Relaxed point defects in GaN (F-43m)

Each is one defect in a periodic cell, named by the atoms that it adds and removes. Nearby atoms may have rearranged, and its site needn't be the most stable one. Unless it was free, the lattice is the bulk crystal's, which may come from another functional.

One interstitial Ga atom (Ga28N27, charge +2, atomic moments summing to 0.7 μB), relaxed in r2SCAN:
55
Lattice="-6.7467 0 6.7467 0 6.7467 6.7467 -6.7467 6.7467 0" pbc="T T T"
Ga -0.022 0.019 0.02
Ga -2.23 2.228 0.02
Ga -4.499 4.497 0.231
Ga -2.221 0.027 2.223
Ga -0.03 2.22 2.224
Ga -4.488 2.25 2.253
Ga -6.747 4.507 2.253
Ga -2.251 4.486 2.253
Ga -4.511 6.744 2.253
N -3.374 3.372 3.377
N -5.625 5.621 3.377
N -7.872 7.87 3.38
Ga -4.491 0.227 4.496
Ga -2.251 2.249 4.491
Ga -6.743 2.254 4.508
Ga -8.77 4.506 4.496
Ga -4.499 4.497 4.498
Ga -0.229 4.489 4.496
Ga -6.747 6.745 4.491
Ga -2.256 6.74 4.508
Ga -4.507 8.768 4.496
N -5.623 3.374 5.626
N -3.375 5.619 5.626
N -7.843 5.647 5.655
N -5.648 7.839 5.655
N -10.096 7.9 5.655
N -7.902 10.093 5.655
Ga -4.507 2.253 6.746
Ga -6.743 4.49 6.746
Ga -2.255 4.503 6.746
Ga -4.491 6.74 6.746
Ga -8.987 6.756 6.761
Ga -6.757 8.984 6.761
N -5.647 5.646 7.849
N -7.874 3.377 7.869
N -10.096 5.647 7.906
N -12.366 7.869 7.869
N -7.872 7.871 7.879
N -3.379 7.872 7.869
N -10.098 10.095 7.85
N -5.648 10.094 7.905
N -7.871 12.364 7.869
Ga -4.499 4.497 8.781
Ga -6.756 6.754 8.991
Ga -8.99 8.986 8.991
N -7.901 5.647 10.1
N -10.098 7.84 10.101
N -5.648 7.9 10.101
N -12.377 10.112 10.141
N -7.845 10.094 10.101
N -10.114 12.376 10.141
Ga -11.246 11.244 11.231
N -7.873 7.87 12.364
N -10.139 10.137 12.369
N -12.353 12.351 12.369

N in place of one Ga atom (Ga26N28, charge +2), loosely relaxed in r2SCAN:
54
Lattice="-6.7467 0 6.7467 0 6.7467 6.7467 -6.7467 6.7467 0" pbc="T T T"
Ga -2.261 2.223 0.072
Ga -4.537 4.499 0.073
Ga -2.254 0.063 2.22
Ga -6.694 4.504 2.222
Ga -2.294 4.463 2.218
N -3.411 3.348 3.355
N -5.641 5.629 3.362
N -7.878 7.862 3.36
Ga -4.54 0.068 4.506
Ga -6.69 2.221 4.507
Ga -2.297 2.208 4.467
Ga -0.111 4.446 4.455
Ga -8.997 4.513 4.514
Ga -4.548 4.461 4.469
Ga -2.306 6.647 4.46
Ga -6.77 6.736 4.497
Ga -4.51 8.993 4.522
N -5.64 3.352 5.642
N -7.884 5.624 5.634
N -3.425 5.598 5.607
N -10.153 7.863 5.64
N -5.644 7.86 5.611
N -7.907 10.079 5.605
N -0.235 6.519 6.516
Ga -6.77 4.491 6.746
Ga -2.299 4.458 6.656
Ga -9.016 6.737 6.747
Ga -4.55 6.724 6.731
Ga -6.78 8.954 6.729
Ga -11.257 8.992 6.789
N -7.705 12.545 7.535
N -3.414 7.845 7.849
N -5.66 10.09 7.85
N -7.876 3.352 7.874
N -10.152 5.629 7.875
N -5.644 5.605 7.869
N -12.322 7.932 7.948
N -7.9 7.862 7.87
N -10.081 10.169 7.895
Ga -4.506 4.518 9
Ga -6.783 6.722 8.963
Ga -11.26 6.773 9
Ga -13.481 8.99 8.999
Ga -8.987 8.999 9.002
Ga -4.531 8.973 8.978
N -7.906 5.598 10.094
N -5.661 7.844 10.098
N -7.86 10.128 10.134
N -10.127 12.393 10.132
N -10.085 7.889 10.174
N -12.359 10.163 10.17
N -10.128 10.126 12.395
N -7.69 7.528 12.56
N -12.719 12.563 12.562

N in place of one Ga atom (Ga26N28, charge -2), loosely relaxed in r2SCAN:
54
Lattice="-6.7467 0 6.7467 0 6.7467 6.7467 -6.7467 6.7467 0" pbc="T T T"
Ga -2.231 2.198 0.065
Ga -2.241 0.062 2.189
Ga -2.24 4.5 2.284
N -5.662 5.641 3.343
N -3.409 3.379 3.381
N -7.886 7.899 3.365
Ga -2.243 2.278 4.497
Ga -8.954 4.474 4.486
Ga -4.613 4.468 4.467
Ga -11.154 6.725 4.492
Ga -2.328 6.668 4.544
Ga -6.767 6.764 4.478
N -5.654 3.341 5.648
N -7.86 5.624 5.634
N -3.545 5.583 5.6
N -10.081 7.899 5.628
N -5.653 7.893 5.619
N -7.901 10.142 5.639
N -0.95 6.259 6.263
Ga -11.166 4.497 6.725
Ga -2.37 4.49 6.686
Ga -6.77 9.024 6.742
Ga -6.759 4.477 6.771
Ga -4.562 6.748 6.754
Ga -8.994 6.751 6.759
Ga -11.281 8.934 6.789
N -8.007 12.544 7.61
N -5.622 10.148 7.842
N -7.879 3.368 7.909
N -10.083 5.62 7.904
N -5.644 5.611 7.904
N -12.341 7.916 7.931
N -7.858 7.872 7.886
N -3.456 7.893 7.884
N -10.123 10.111 7.897
Ga -6.77 11.348 8.869
Ga -6.761 6.735 9.032
Ga -11.274 6.779 8.953
Ga -13.435 8.997 9.002
Ga -8.994 8.986 9.021
Ga -4.557 9.019 9.009
Ga -11.247 11.236 9.041
N -5.607 7.842 10.143
N -7.813 10.088 10.12
N -10.004 12.363 10.05
N -7.889 5.632 10.15
N -10.115 7.864 10.152
N -12.398 10.164 10.176
Ga -11.246 9.027 11.246
Ga -6.741 8.859 11.353
Ga -13.485 11.412 11.419
N -12.04 12.239 12.228
N -10.014 10.045 12.374
N -7.938 7.667 12.544

N in place of one Ga atom (Ga26N28, charge -4), loosely relaxed in r2SCAN:
54
Lattice="-6.7467 0 6.7467 0 6.7467 6.7467 -6.7467 6.7467 0" pbc="T T T"
N -6.238 7.26 1.188
Ga -4.653 6.749 2.161
Ga -6.75 8.838 2.162
N -3.38 3.368 3.343
N -5.651 5.561 3.436
N -7.937 7.841 3.436
Ga -2.241 2.254 4.468
Ga -4.493 4.507 4.469
Ga -6.782 6.713 4.488
Ga -4.523 8.97 4.476
N -5.639 3.383 5.532
N -10.11 7.856 5.532
N -7.913 5.58 5.626
N -3.372 5.609 5.598
N -5.655 7.839 5.64
N -7.885 10.123 5.599
Ga -4.37 2.375 6.566
Ga -6.764 4.43 6.722
Ga -2.15 4.598 6.745
Ga -9.063 6.73 6.722
Ga -4.495 6.711 6.738
Ga -6.783 9 6.738
N -5.646 5.579 7.846
N -7.915 7.849 7.846
N -10.024 10.218 7.798
N -7.89 3.335 7.857
N -10.161 5.604 7.857
N -3.387 7.844 7.867
N -5.649 10.108 7.867
N -7.924 12.318 7.946
N -11.775 8.466 8.062
Ga -9.007 4.488 8.944
Ga -6.773 6.721 8.97
Ga -9.099 8.974 8.971
Ga -4.51 8.984 8.96
Ga -11.269 11.138 8.97
Ga -6.797 11.273 8.976
Ga -8.971 13.441 8.978
N -7.897 5.597 10.083
N -10.158 7.804 10.136
N -5.635 7.858 10.067
N -12.438 10.079 10.136
N -7.907 10.08 10.096
N -10.161 12.33 10.096
Ga -6.727 4.52 11.245
Ga -4.555 6.695 11.23
Ga -8.973 6.767 11.246
Ga -6.799 8.937 11.232
Ga -9.047 11.192 11.219
N -7.929 7.901 12.272
N -12.338 12.312 12.269
N -10.154 10.085 12.383
Ga -8.959 8.911 13.443
Ga -11.328 11.281 13.441

N in place of one Ga atom (Ga26N28, charge +1, atomic moments summing to 0.8 μB), loosely relaxed in r2SCAN:
54
Lattice="-6.7467 0 6.7467 0 6.7467 6.7467 -6.7467 6.7467 0" pbc="T T T"
Ga -2.234 2.197 0.051
Ga -4.561 4.525 0.054
Ga -2.238 0.039 2.201
Ga -6.719 4.519 2.202
Ga -2.294 4.461 2.214
N -3.417 3.339 3.343
N -5.645 5.623 3.355
N -7.881 7.859 3.353
Ga -4.563 0.049 4.532
Ga -6.711 2.196 4.53
Ga -2.297 2.207 4.462
Ga -9.001 4.509 4.516
Ga -4.549 4.457 4.462
Ga -0.098 4.48 4.486
Ga -6.77 6.736 4.489
Ga -2.277 6.657 4.487
Ga -4.507 8.998 4.522
N -5.641 3.349 5.635
N -7.883 5.625 5.635
N -3.435 5.585 5.59
N -10.155 7.865 5.635
N -5.646 7.859 5.609
N -7.918 10.07 5.59
N -0.189 6.568 6.578
Ga -6.767 4.484 6.745
Ga -2.28 4.478 6.662
Ga -9.022 6.741 6.747
Ga -4.542 6.715 6.719
Ga -6.788 8.963 6.721
Ga -11.245 9.006 6.786
N -7.743 12.507 7.551
N -3.41 7.838 7.842
N -5.665 10.093 7.845
N -7.876 3.348 7.873
N -10.155 5.628 7.874
N -5.643 5.605 7.867
N -7.901 7.864 7.87
N -10.078 10.175 7.895
N -12.274 7.977 7.987
Ga -4.507 4.516 9.006
Ga -6.787 6.718 8.967
Ga -11.248 6.774 9.013
Ga -13.478 9.003 9.011
Ga -8.992 9 9.008
Ga -4.536 8.965 8.968
N -7.915 5.588 10.081
N -5.664 7.84 10.1
N -7.86 10.126 10.138
N -10.128 12.395 10.136
N -10.08 7.885 10.183
N -12.365 10.171 10.18
N -10.128 10.126 12.404
N -7.73 7.545 12.522
N -12.701 12.523 12.524

N in place of one Ga atom (Ga26N28, charge -1, atomic moments summing to 0.8 μB), loosely relaxed in r2SCAN:
54
Lattice="-6.7467 0 6.7467 0 6.7467 6.7467 -6.7467 6.7467 0" pbc="T T T"
Ga -2.252 2.218 0.095
Ga -2.258 0.089 2.227
Ga -2.25 4.498 2.278
N -5.671 5.639 3.341
N -3.413 3.379 3.381
N -7.882 7.906 3.375
Ga -2.254 2.274 4.499
Ga -8.97 4.482 4.497
Ga -4.596 4.474 4.472
Ga -11.189 6.722 4.507
Ga -2.317 6.679 4.496
Ga -6.773 6.763 4.486
N -5.663 3.338 5.642
N -7.867 5.622 5.633
N -3.491 5.594 5.599
N -10.095 7.891 5.622
N -5.644 7.883 5.616
N -7.888 10.14 5.625
N -0.844 6.316 6.33
Ga -11.197 4.507 6.728
Ga -2.336 4.477 6.684
Ga -4.551 6.745 6.749
Ga -6.772 9.007 6.734
Ga -6.766 4.48 6.769
Ga -9.005 6.747 6.754
Ga -11.277 8.94 6.784
N -7.967 12.57 7.65
N -5.638 10.141 7.841
N -7.877 3.371 7.913
N -10.096 5.615 7.898
N -5.636 5.608 7.891
N -12.333 7.92 7.926
N -7.863 7.865 7.878
N -3.463 7.891 7.894
N -10.11 10.125 7.884
Ga -11.276 6.778 8.947
Ga -6.753 11.315 8.895
Ga -6.763 6.726 9.015
Ga -13.436 8.988 8.992
Ga -8.996 8.984 9.002
Ga -4.565 9.019 9.017
Ga -11.238 11.238 9.023
N -7.879 5.617 10.147
N -5.627 7.837 10.143
N -10.108 7.868 10.143
N -7.834 10.099 10.116
N -10.029 12.369 10.066
N -12.37 10.143 10.153
Ga -11.239 9.012 11.247
Ga -6.737 8.885 11.32
Ga -13.458 11.325 11.332
N -12.146 12.269 12.266
N -10.036 10.052 12.382
N -7.923 7.662 12.584

N in place of one Ga atom (Ga26N28, charge -3, atomic moments summing to 0.7 μB), loosely relaxed in r2SCAN:
54
Lattice="-6.7467 0 6.7467 0 6.7467 6.7467 -6.7467 6.7467 0" pbc="T T T"
N -6.377 7.119 1.203
Ga -0.035 2.214 2.208
Ga -4.528 6.716 2.21
N -3.378 3.37 3.343
N -5.632 5.603 3.398
N -7.896 7.86 3.399
Ga -2.246 2.243 4.465
Ga -4.504 4.502 4.464
Ga -6.762 6.734 4.49
N -5.629 3.38 5.56
N -7.888 5.605 5.618
N -3.385 5.603 5.589
N -10.113 7.865 5.561
N -5.636 7.859 5.627
N -7.891 10.109 5.59
Ga -4.447 2.299 6.629
Ga -6.749 4.466 6.721
Ga -2.25 4.498 6.731
Ga -9.027 6.745 6.721
Ga -4.482 6.73 6.732
Ga -6.764 9.014 6.732
N -7.884 3.364 7.846
N -10.13 5.61 7.846
N -5.629 5.603 7.849
N -7.89 7.865 7.849
N -10.136 10.104 7.83
N -3.374 7.864 7.856
N -5.63 10.122 7.856
N -8.048 12.194 7.937
N -12.074 8.165 7.969
Ga -6.785 11.3 8.929
Ga -8.945 13.455 8.931
Ga -8.999 4.494 8.959
Ga -6.757 6.737 8.978
Ga -9.03 8.996 8.991
Ga -4.504 8.99 8.954
Ga -11.246 11.208 8.991
N -7.886 5.608 10.087
N -10.128 7.837 10.125
N -5.622 7.871 10.075
N -12.405 10.108 10.123
N -7.873 10.105 10.103
N -10.138 12.365 10.102
Ga -4.545 6.706 11.233
Ga -6.787 8.947 11.234
Ga -11.25 8.991 11.225
Ga -9.022 11.218 11.211
Ga -6.729 4.54 11.268
Ga -8.952 6.765 11.269
N -7.9 7.903 12.296
N -12.335 12.338 12.292
N -10.134 10.106 12.367
Ga -8.955 8.933 13.434
Ga -11.307 11.286 13.433

Ga in place of one N atom (Ga28N26, charge +2, atomic moments summing to 1.5 μB), loosely relaxed in r2SCAN:
54
Lattice="-6.7467 0 6.7467 0 6.7467 6.7467 -6.7467 6.7467 0" pbc="T T T"
Ga -2.265 2.267 0.002
Ga -2.261 0.021 2.245
Ga -4.495 2.25 2.246
Ga -6.726 4.481 2.247
Ga -2.247 4.499 2.265
Ga -0.215 2.482 2.464
Ga -4.275 6.519 2.465
N -3.37 3.374 3.388
N -5.633 5.586 3.418
N -7.899 7.862 3.413
Ga -4.483 4.502 4.508
Ga -6.741 6.748 4.521
Ga -2.252 6.735 4.505
Ga -8.989 9.009 4.508
Ga -4.496 8.998 4.52
Ga -6.757 11.24 4.506
N -5.656 3.41 5.584
N -7.875 5.621 5.612
N -3.371 5.624 5.641
N -10.089 7.84 5.59
N -5.619 7.873 5.624
N -7.868 10.12 5.642
Ga -4.325 2.432 6.479
Ga -0.171 6.566 6.466
Ga -6.759 4.522 6.748
Ga -2.246 4.499 6.744
Ga -4.48 11.225 6.747
Ga -8.974 6.733 6.75
Ga -4.504 6.76 6.759
Ga -6.733 8.986 6.759
N -7.908 3.418 7.861
N -10.078 5.582 7.862
N -5.626 5.623 7.87
N -7.871 7.865 7.87
N -3.366 7.882 7.869
N -10.135 10.105 7.874
N -5.611 10.124 7.869
N -7.849 12.388 7.871
Ga -12.376 7.862 7.951
Ga -4.511 4.52 8.995
Ga -6.743 6.749 8.993
Ga -8.975 8.98 8.993
N -7.869 5.623 10.134
N -5.619 7.873 10.117
N -7.876 10.129 10.094
N -10.107 12.367 10.094
N -10.086 7.885 10.158
N -12.351 10.159 10.163
Ga -4.488 6.739 11.201
Ga -6.753 9.006 11.201
Ga -8.992 11.247 11.229
N -7.902 7.906 12.331
N -12.331 12.331 12.327
N -10.11 10.127 12.357

Ga in place of one N atom (Ga28N26, charge +4), loosely relaxed in r2SCAN:
54
Lattice="-6.7467 0 6.7467 0 6.7467 6.7467 -6.7467 6.7467 0" pbc="T T T"
Ga -6.538 6.955 2.032
N -5.664 5.666 3.33
N -7.827 7.829 3.331
N -3.373 3.373 3.355
Ga -2.268 2.281 4.51
Ga -4.465 4.481 4.508
Ga -0.009 4.503 4.5
Ga -2.244 6.736 4.499
Ga -4.495 9 4.529
Ga -6.747 6.744 4.664
N -5.638 3.38 5.615
N -7.885 5.605 5.628
N -3.378 5.631 5.624
N -10.112 7.85 5.616
N -5.61 7.882 5.638
N -7.862 10.114 5.625
Ga -4.355 2.389 6.603
Ga -6.739 4.524 6.746
Ga -2.269 4.478 6.715
Ga -8.967 6.749 6.746
Ga -2.277 9.003 6.74
Ga -4.491 11.215 6.74
Ga -4.51 6.747 6.759
Ga -6.746 8.981 6.759
N -7.895 3.404 7.828
N -10.09 5.597 7.829
N -5.623 5.62 7.874
N -7.873 7.867 7.874
N -3.387 7.885 7.856
N -10.119 10.12 7.895
N -5.608 10.103 7.856
N -7.843 12.395 7.908
Ga -8.991 4.503 8.993
Ga -4.502 4.525 8.995
Ga -2.421 6.74 8.994
Ga -6.742 6.75 8.992
Ga -8.967 8.991 8.995
Ga -4.511 8.98 8.99
Ga -6.751 11.071 8.994
Ga -6.891 2.584 9.136
Ga -10.912 6.609 9.13
N -7.873 5.62 10.121
N -5.622 7.869 10.122
N -7.886 10.109 10.138
N -10.129 12.351 10.138
N -10.094 7.906 10.15
N -12.335 10.146 10.151
Ga -4.499 6.748 11.216
Ga -6.74 8.994 11.217
Ga -9.004 11.233 11.252
N -7.897 7.91 12.342
N -12.331 12.341 12.343
N -10.12 10.119 12.368
Ga -6.87 6.624 13.177

Ga in place of one N atom (Ga28N26, charge -2), loosely relaxed in r2SCAN:
54
Lattice="-6.7467 0 6.7467 0 6.7467 6.7467 -6.7467 6.7467 0" pbc="T T T"
Ga -4.493 2.252 2.249
Ga -6.748 4.519 2.254
Ga -8.975 6.741 2.255
Ga -0.091 2.34 2.356
Ga -4.4 6.657 2.36
N -3.365 3.379 3.371
N -5.628 5.567 3.434
N -7.924 7.861 3.434
Ga -6.742 2.249 4.524
Ga -2.24 2.255 4.485
Ga -8.993 4.5 4.51
Ga -4.489 4.503 4.486
Ga -11.245 6.75 4.524
Ga -6.747 6.743 4.486
N -10.044 7.871 5.549
N -5.621 3.447 5.552
N -7.866 5.625 5.638
N -3.369 5.623 5.614
N -5.619 7.873 5.625
N -7.87 10.122 5.614
Ga -4.366 2.378 6.626
Ga -0.13 6.621 6.625
Ga -8.969 2.248 6.75
Ga -2.246 4.498 6.731
Ga -4.492 6.745 6.745
Ga -6.746 9 6.745
Ga -11.247 4.527 6.752
Ga -6.74 4.474 6.752
Ga -9.019 6.752 6.751
Ga -12.364 7.87 7.823
N -7.92 3.427 7.871
N -10.064 5.57 7.873
N -5.615 5.622 7.875
N -7.871 7.878 7.875
N -3.368 7.868 7.875
N -5.624 10.124 7.876
N -10.047 10.195 7.879
N -7.941 12.297 7.879
Ga -8.992 4.498 8.987
Ga -6.745 6.748 8.996
Ga -9.011 9.005 9.002
Ga -11.237 11.228 9.001
N -7.873 5.618 10.116
N -5.62 7.873 10.124
N -7.865 10.121 10.128
N -10.121 12.372 10.129
N -10.06 7.884 10.182
N -12.357 10.176 10.178
Ga -6.749 4.493 11.231
Ga -8.997 6.742 11.231
Ga -11.238 9.003 11.233
N -7.943 7.875 12.296
N -12.367 12.298 12.298
N -10.12 10.122 12.385

Ga in place of one N atom (Ga28N26, charge +3, atomic moments summing to 0.7 μB), loosely relaxed in r2SCAN:
54
Lattice="-6.7467 0 6.7467 0 6.7467 6.7467 -6.7467 6.7467 0" pbc="T T T"
Ga -6.461 7.013 1.968
Ga -4.501 2.244 2.257
Ga -2.247 4.495 2.273
N -3.373 3.367 3.389
N -5.657 5.629 3.387
N -7.835 7.84 3.362
Ga -4.476 4.481 4.532
Ga -0.013 4.481 4.491
Ga -2.265 6.732 4.493
Ga -9.003 9.012 4.528
Ga -4.505 8.991 4.502
Ga -6.748 6.74 4.647
N -5.65 3.376 5.628
N -7.892 5.608 5.622
N -3.373 5.628 5.644
N -10.125 7.85 5.637
N -5.61 7.882 5.64
N -7.86 10.115 5.642
Ga -4.412 2.352 6.651
Ga -6.755 4.53 6.746
Ga -2.261 4.48 6.731
Ga -2.277 9.014 6.739
Ga -4.485 11.216 6.741
Ga -8.97 6.738 6.752
Ga -4.506 6.754 6.765
Ga -6.738 8.983 6.767
N -7.934 3.443 7.824
N -10.056 5.557 7.83
N -5.627 5.626 7.874
N -7.87 7.864 7.876
N -3.382 7.892 7.864
N -10.12 10.12 7.9
N -5.604 10.108 7.867
N -7.82 12.42 7.91
Ga -6.849 2.548 9.027
Ga -4.506 4.526 8.997
Ga -6.747 6.746 9
Ga -2.38 6.765 9.006
Ga -8.975 8.982 8.996
Ga -6.733 11.106 9.012
Ga -10.953 6.608 9.059
N -7.873 5.62 10.135
N -10.102 7.882 10.135
N -5.623 7.871 10.124
N -12.352 10.146 10.135
N -7.889 10.112 10.126
N -10.123 12.361 10.125
Ga -4.493 6.75 11.218
Ga -6.746 9.003 11.216
Ga -9.008 11.235 11.246
N -7.911 7.913 12.327
N -10.132 10.112 12.349
N -12.329 12.33 12.328
Ga -6.86 6.635 13.152

Ga in place of one N atom (Ga28N26, charge +1, atomic moments summing to 2.3 μB), loosely relaxed in r2SCAN:
54
Lattice="-6.7467 0 6.7467 0 6.7467 6.7467 -6.7467 6.7467 0" pbc="T T T"
Ga -0.188 2.439 2.437
Ga -4.306 6.56 2.437
N -3.368 3.376 3.37
N -5.632 5.588 3.41
N -7.904 7.856 3.411
Ga -2.247 2.26 4.494
Ga -8.992 4.499 4.499
Ga -4.485 4.497 4.494
Ga -0.007 4.501 4.494
Ga -6.744 6.745 4.512
Ga -2.245 6.739 4.493
Ga -4.495 9 4.512
N -5.63 3.415 5.584
N -7.868 5.622 5.624
N -3.371 5.625 5.618
N -10.078 7.859 5.583
N -5.619 7.873 5.621
N -7.868 10.12 5.618
Ga -4.31 2.435 6.563
Ga -0.186 6.562 6.561
Ga -6.743 4.51 6.746
Ga -2.247 4.499 6.728
Ga -8.981 6.746 6.747
Ga -4.497 6.752 6.748
Ga -6.74 8.994 6.748
Ga -2.258 8.999 6.746
Ga -4.495 11.236 6.746
N -7.903 3.41 7.858
N -10.083 5.589 7.858
N -5.617 5.624 7.871
Ga -12.368 7.872 7.871
N -7.87 7.874 7.871
N -3.368 7.871 7.871
N -5.62 10.122 7.871
N -10.076 10.163 7.886
N -7.91 12.327 7.886
Ga -8.993 4.5 8.994
Ga -4.495 4.515 8.998
Ga -2.263 6.745 8.997
Ga -6.739 6.753 8.989
Ga -8.976 9 8.998
Ga -4.498 8.993 8.989
Ga -6.744 11.23 8.997
N -7.87 5.623 10.116
N -5.619 7.873 10.121
N -7.868 10.123 10.124
N -10.117 12.369 10.125
N -10.082 7.889 10.157
N -12.353 10.157 10.156
Ga -4.496 6.747 11.231
Ga -6.743 8.999 11.231
N -7.909 7.887 12.329
N -12.356 12.331 12.33
N -10.117 10.124 12.37

Ga in place of one N atom (Ga28N26, charge -1, atomic moments summing to 0.8 μB), loosely relaxed in r2SCAN:
54
Lattice="-6.7467 0 6.7467 0 6.7467 6.7467 -6.7467 6.7467 0" pbc="T T T"
Ga -6.732 4.515 2.248
Ga -8.974 6.761 2.247
Ga -4.488 2.257 2.251
Ga -2.246 4.5 2.265
Ga -0.122 2.388 2.389
Ga -4.373 6.611 2.388
N -3.368 3.378 3.392
N -5.629 5.561 3.445
N -7.926 7.869 3.44
Ga -4.488 4.505 4.505
Ga -6.746 6.747 4.493
Ga -2.25 6.741 4.505
Ga -8.989 9.004 4.506
Ga -6.751 11.24 4.505
N -5.648 3.438 5.553
N -7.874 5.623 5.624
N -3.368 5.622 5.636
N -10.064 7.852 5.561
N -5.619 7.873 5.627
N -7.87 10.123 5.636
Ga -4.405 2.359 6.548
Ga -11.227 4.512 6.75
Ga -8.993 11.246 6.75
Ga -8.976 2.263 6.751
Ga -6.759 4.487 6.751
Ga -9.01 6.736 6.752
Ga -4.498 6.752 6.754
Ga -6.74 8.994 6.754
N -7.929 3.437 7.877
N -10.058 5.562 7.878
N -5.624 5.62 7.872
Ga -12.367 7.873 7.902
N -7.873 7.867 7.872
N -3.365 7.878 7.871
N -10.098 10.142 7.859
N -5.614 10.126 7.871
N -7.887 12.35 7.859
Ga -6.75 6.742 8.998
Ga -9.012 8.983 8.993
Ga -11.254 11.23 8.995
N -7.871 5.621 10.138
N -5.619 7.873 10.115
N -7.877 10.126 10.094
N -10.109 12.365 10.095
N -10.06 7.875 10.186
N -12.357 10.184 10.191
Ga -11.238 8.999 11.239
Ga -6.755 9.007 11.228
Ga -8.992 11.246 11.237
Ga -11.231 13.485 11.229
N -7.922 7.893 12.306
N -12.338 12.308 12.3
N -10.111 10.123 12.37
Ga -6.835 6.64 13.294
